Relaxed point defects in AlTaO4 (C2/m)

Each is one defect in a periodic cell, named by the atoms that it adds and removes. Nearby atoms may have rearranged, and its site needn't be the most stable one. Unless it was free, the lattice is the bulk crystal's, which may come from another functional.

One interstitial Na atom (Al32NaO128Ta32, charge +1), relaxed in r2SCAN:
193
Lattice="12.1316 7.5566 0.0024 -12.1316 7.5566 -0.0024 8.2052 0 12.3046" pbc="T T T"
O 1.664 3.779 0.168
O -4.405 5.672 0.159
O 7.727 5.666 0.169
O -10.466 7.552 0.166
O 1.666 7.562 0.168
O -4.405 9.446 0.168
O 7.727 9.44 0.161
O 1.662 11.336 0.166
Ta -1.799 3.778 1.635
Ta -7.87 5.667 1.629
Ta 4.264 5.669 1.644
Ta -1.798 7.559 1.635
Ta 10.333 7.554 1.638
Ta -7.867 9.445 1.642
Ta 4.262 9.447 1.632
Ta -1.797 11.335 1.638
O 3.766 3.779 1.834
O -2.299 5.669 1.827
O 9.831 5.666 1.833
O -8.363 7.551 1.842
O 3.768 7.563 1.843
O -2.3 9.447 1.831
O 9.832 9.444 1.829
O 3.766 11.335 1.828
Al 1.812 3.779 1.977
Al -4.247 5.67 1.963
Al 7.879 5.665 1.981
Al -10.318 7.557 1.976
Al 1.814 7.557 1.978
Al -4.253 9.447 1.979
Al 7.885 9.443 1.966
Al 1.814 11.335 1.976
O 2.183 1.887 2.206
O -3.888 3.778 2.2
O -0.009 3.779 2.244
O -6.073 5.675 2.248
O 2.183 5.67 2.206
O -3.883 7.558 2.203
O -0.007 7.563 2.25
O 8.248 7.555 2.205
O -6.075 9.443 2.249
O 2.188 9.447 2.209
O 6.059 9.438 2.25
O -3.881 11.335 2.202
O 2.188 13.224 2.209
O 6.056 5.67 2.251
O 12.125 7.551 2.252
O -0.005 11.335 2.256
O 4.121 1.89 3.911
O -1.944 3.778 3.903
O -4.13 5.67 3.942
O 4.121 5.666 3.911
O -1.941 7.56 3.906
O 10.19 7.553 3.908
O 8.002 9.442 3.945
O 4.132 9.485 3.928
O -1.941 11.335 3.912
O 4.132 13.183 3.931
O 1.93 3.778 3.95
O 7.996 5.663 3.954
O 1.938 7.56 3.961
O 14.07 7.553 3.963
O -4.136 9.449 3.951
O 1.947 11.335 3.96
Al 2.299 1.892 4.176
Al 8.37 3.778 4.179
Al 2.299 5.665 4.176
Al 8.376 7.545 4.175
Al -3.755 7.568 4.172
Al 2.293 9.438 4.175
Al 8.372 11.334 4.17
Al 2.292 13.233 4.174
O 0.348 1.887 4.321
O 6.416 3.778 4.322
O 0.348 5.669 4.321
O -5.711 7.561 4.331
O 6.42 7.551 4.334
O 0.36 9.447 4.339
O 6.402 11.334 4.317
O 0.359 13.223 4.338
Ta 5.911 1.899 4.515
Ta -0.154 3.778 4.511
Ta 5.911 5.657 4.515
Ta -0.153 7.555 4.514
Ta 11.978 7.559 4.517
Ta 5.944 9.424 4.479
Ta -0.152 11.335 4.519
Ta 5.944 13.245 4.479
O 2.442 1.891 5.986
O 8.508 3.777 5.989
O 2.442 5.665 5.986
O -3.627 7.551 5.982
O 8.506 7.559 5.985
O 2.49 9.519 6.005
O 8.498 11.334 5.979
O 2.488 13.15 6.005
Na 4.117 11.345 6.162
O 5.763 1.891 6.317
O -0.303 3.779 6.314
O 5.763 5.666 6.317
O -0.3 7.561 6.318
O 11.831 7.554 6.321
O 5.716 9.515 6.298
O -0.294 11.336 6.324
O 5.716 13.153 6.298
Ta 2.294 1.899 7.788
Ta 8.359 3.778 7.792
Ta 2.294 5.658 7.788
Ta -3.773 7.558 7.786
Ta 8.359 7.554 7.789
Ta 2.261 9.426 7.823
Ta 8.356 11.334 7.784
Ta 2.26 13.244 7.824
O 7.857 1.887 7.982
O 1.79 3.779 7.981
O 7.858 5.669 7.982
O 1.785 7.553 7.968
O 13.917 7.561 7.971
O 7.845 9.446 7.965
O 1.8 11.335 7.99
O 7.846 13.222 7.965
Al 5.906 1.891 8.127
Al -0.165 3.779 8.124
Al 5.906 5.664 8.127
Al -0.171 7.546 8.128
Al 11.961 7.568 8.131
Al 5.912 9.433 8.129
Al -0.167 11.335 8.133
Al 5.913 13.233 8.129
O 0.209 5.664 8.349
O -5.865 7.552 8.34
O 6.266 7.559 8.342
O 6.257 11.335 8.341
O 4.084 1.89 8.392
O 6.275 3.778 8.353
O 10.149 3.778 8.4
O 4.084 5.666 8.392
O 12.334 5.671 8.361
O -1.985 7.553 8.394
O 10.147 7.56 8.397
O 0.203 9.442 8.358
O 12.341 9.45 8.352
O 4.073 9.484 8.375
O 10.145 11.335 8.391
O 4.073 13.179 8.371
O 8.209 11.334 10.047
O 6.022 1.886 10.097
O 8.214 3.778 10.059
O 12.093 3.779 10.104
O 2.148 5.67 10.052
O 6.022 5.669 10.098
O 14.278 5.676 10.055
O -3.92 7.55 10.051
O -0.043 7.555 10.098
O 8.212 7.562 10.053
O 12.088 7.558 10.1
O 2.146 9.438 10.053
O 6.017 9.445 10.093
O 14.28 9.443 10.054
O 12.086 11.335 10.101
O 6.017 13.223 10.093
Al 6.392 3.777 10.326
Al 0.326 5.666 10.322
Al 12.452 5.67 10.339
Al 6.392 7.555 10.325
Al 18.523 7.556 10.327
Al 0.32 9.443 10.337
Al 12.457 9.448 10.324
Al 6.391 11.334 10.326
O 4.439 3.777 10.469
O -1.626 5.666 10.47
O 10.504 5.669 10.477
O 16.568 7.549 10.461
O 4.437 7.561 10.46
O -1.627 9.444 10.474
O 10.505 9.447 10.472
O 4.439 11.334 10.475
Ta 10.004 3.778 10.668
Ta 3.941 5.667 10.659
Ta 16.074 5.665 10.673
Ta -2.128 7.554 10.665
Ta 10.003 7.559 10.668
Ta 3.943 9.446 10.671
Ta 16.072 9.444 10.661
Ta 10.002 11.335 10.665
O 6.54 3.777 12.136
O 0.478 5.667 12.133
O 12.61 5.673 12.144
O 6.54 7.561 12.135
O 18.67 7.551 12.137
O 0.478 9.44 12.142
O 12.61 9.447 12.136
O 6.542 11.334 12.137
